Relaxed surfaces of ScRbW2O8 (P2/c)

Miller indices refer to the conventional cell with roughly a = 11.1 Å, b = 5.8 Å, c = 5.0 Å, beta = 91.0°. A slab's termination, or an adsorbate's site, needn't be the most stable one. Unless it was free, the lattice is the bulk crystal's, which may come from another functional.

A (100) slab (16 O, 2 Rb, 2 Sc and 4 W atoms), relaxed in r2SCAN+rVV10:
24
Lattice="5.0375 0 0 0 5.8013 0 0 0 27.0241" pbc="T T F"
Rb 1.335 4.034 8.24
O 0.674 2.144 9.901
O 3.275 3.629 9.924
O 2.815 0.489 10.145
O 0.326 5.279 10.207
W 1.305 1.052 11.071
W 3.814 4.763 11.112
O 4.773 0.673 12.2
O 2.263 5.136 12.22
O 2.044 2.184 12.354
O 4.555 3.63 12.389
Sc 3.778 1.856 13.499
Sc 1.26 3.945 13.526
O 0.482 2.171 14.635
O 2.993 3.618 14.671
O 2.774 0.665 14.804
O 0.265 5.128 14.824
W 1.224 1.039 15.912
W 3.733 4.749 15.953
O 4.712 0.522 16.817
O 2.223 5.312 16.879
O 1.763 2.172 17.1
O 4.363 3.657 17.123
Rb 3.703 1.767 18.785

A (010) slab (48 O, 6 Rb, 6 Sc and 12 W atoms), relaxed in r2SCAN+rVV10 with the first 32 atoms held:
72
Lattice="5.0375 0 0 0.2517 11.1241 0 0 0 31.8899" pbc="T T F"
O 2.042 1.14 12.316
O 0.727 3.592 12.337
O 2.043 7.532 12.337
O 0.729 9.984 12.316
O 4.561 1.14 13.773
O 3.246 3.592 13.751
O 4.562 7.532 13.751
O 3.247 9.984 13.773
Sc 1.259 0 14.088
Rb 1.385 5.562 14.362
W 3.806 2.424 14.889
W 4.002 8.7 14.889
O 2.251 1.307 15.268
O 0.519 9.817 15.268
O 0.283 3.349 15.462
O 2.488 7.776 15.462
O 2.802 3.349 16.428
O 5.006 7.776 16.428
O 4.77 1.307 16.622
O 3.038 9.817 16.622
W 1.287 2.424 17.001
W 1.483 8.7 17.001
Rb 3.904 5.562 17.528
Sc 3.778 0 17.802
O 2.042 1.14 18.117
O 0.727 3.592 18.139
O 2.043 7.532 18.139
O 0.729 9.984 18.117
O 4.561 1.14 19.574
O 3.246 3.592 19.553
O 4.562 7.532 19.553
O 3.247 9.984 19.574
O 3.44 3.595 7.92
O 4.368 7.53 7.92
O 4.951 1.259 8.019
Rb 1.385 5.562 7.98
O 2.857 9.865 8.019
Sc 1.259 0 8.932
W 4.056 2.441 9.054
W 3.751 8.683 9.054
O 2.552 1.355 9.504
O 5.255 9.769 9.504
O 0.496 3.428 9.68
O 2.275 7.696 9.68
O 5.027 1.218 10.703
O 3.008 3.343 10.726
O 4.8 7.781 10.726
O 2.781 9.906 10.703
W 1.448 2.517 11.208
W 1.322 8.607 11.208
Rb 3.904 5.562 11.788
Sc 3.778 0 11.909
Sc 1.259 0 19.981
Rb 1.385 5.562 20.102
W 3.967 2.517 20.682
W 3.841 8.607 20.682
O 2.508 1.218 21.187
O 0.489 3.343 21.164
O 2.281 7.781 21.164
O 0.262 9.906 21.187
O 3.015 3.428 22.21
O 4.793 7.696 22.21
O 0.034 1.355 22.386
O 2.737 9.769 22.386
W 1.538 2.441 22.835
W 1.233 8.683 22.835
Sc 3.778 0 22.958
O 2.432 1.259 23.871
Rb 3.904 5.562 23.91
O 0.338 9.865 23.871
O 0.922 3.595 23.97
O 1.849 7.53 23.97
